Relaxed structures: P-3m1 Li2CeP2(0001) on R-3m Sb2Te3(0001)

1 cell of Li2CeP2(0001) on 1 of Sb2Te3(0001), with [2-1-10] along [1-210]; the film is strained by +3.5% and +3.5% in the plane and −1.7% along its normal. The learned potential PET-MAD placed the film on the substrate, for up to three pairs of terminations. DFT then relaxed up to 6 Å on each side of the interface, with the rest of the substrate held and the rest of the film rigid, and the same atoms of each slab alone.

The interface (4 Ce, 8 Li, 8 P, 6 Sb and 9 Te atoms), relaxed in r2SCAN+rVV10:
35
Lattice="4.2821 0 0 -2.141 3.7084 0 0 0 69.12" pbc="T T F"
Te 0.005 0 7.334
Sb 2.145 1.239 9.025
Te 0.002 2.474 10.998
Sb 0 0 12.965
Te 2.141 1.236 14.666
Te 0 2.472 17.695
Sb 0 0 19.396
Te 2.141 1.236 21.37
Sb 0 2.472 23.344
Te 0 0 25.045
Te 2.141 1.236 28.074
Sb 0 2.472 29.775
Te -0.001 0.002 31.753
Sb 2.15 1.227 33.724
Te -0.01 2.479 35.473
Li 2.105 1.293 37.645
P 4.246 0.057 38.576
Ce -0.036 2.53 40.047
P 2.104 1.294 41.499
Li 4.244 0.06 42.462
Li 2.103 1.295 44.077
P 4.245 0.059 45.042
Ce -0.037 2.532 46.526
P 2.104 1.296 48.01
Li 4.244 0.06 48.976
Li 2.103 1.295 50.591
P 4.245 0.059 51.556
Ce -0.037 2.532 53.04
P 2.104 1.296 54.525
Li 4.244 0.06 55.49
Li 2.103 1.295 57.105
P -0.034 0.061 58.049
Ce -0.03 2.538 59.512
P 2.107 1.302 60.997
Li -0.034 0.068 61.799

The strained slab of P-3m1 Li2CeP2(0001) alone (4 Ce, 8 Li and 8 P atoms), relaxed in r2SCAN+rVV10:
20
Lattice="4.2821 0 0 -2.141 3.7084 0 0 0 38.4" pbc="T T F"
Li 2.104 1.297 7.155
P 4.245 0.061 7.983
Ce -0.037 2.533 9.462
P 2.104 1.298 10.918
Li 4.244 0.063 11.879
Li 2.103 1.299 13.494
P 4.245 0.062 14.459
Ce -0.037 2.535 15.943
P 2.104 1.299 17.427
Li 4.244 0.063 18.393
Li 2.103 1.299 20.008
P 4.245 0.062 20.973
Ce -0.037 2.535 22.457
P 2.104 1.299 23.942
Li 4.244 0.063 24.907
Li 2.103 1.299 26.522
P -0.034 0.065 27.466
Ce -0.03 2.541 28.929
P 2.107 1.305 30.414
Li -0.034 0.071 31.216
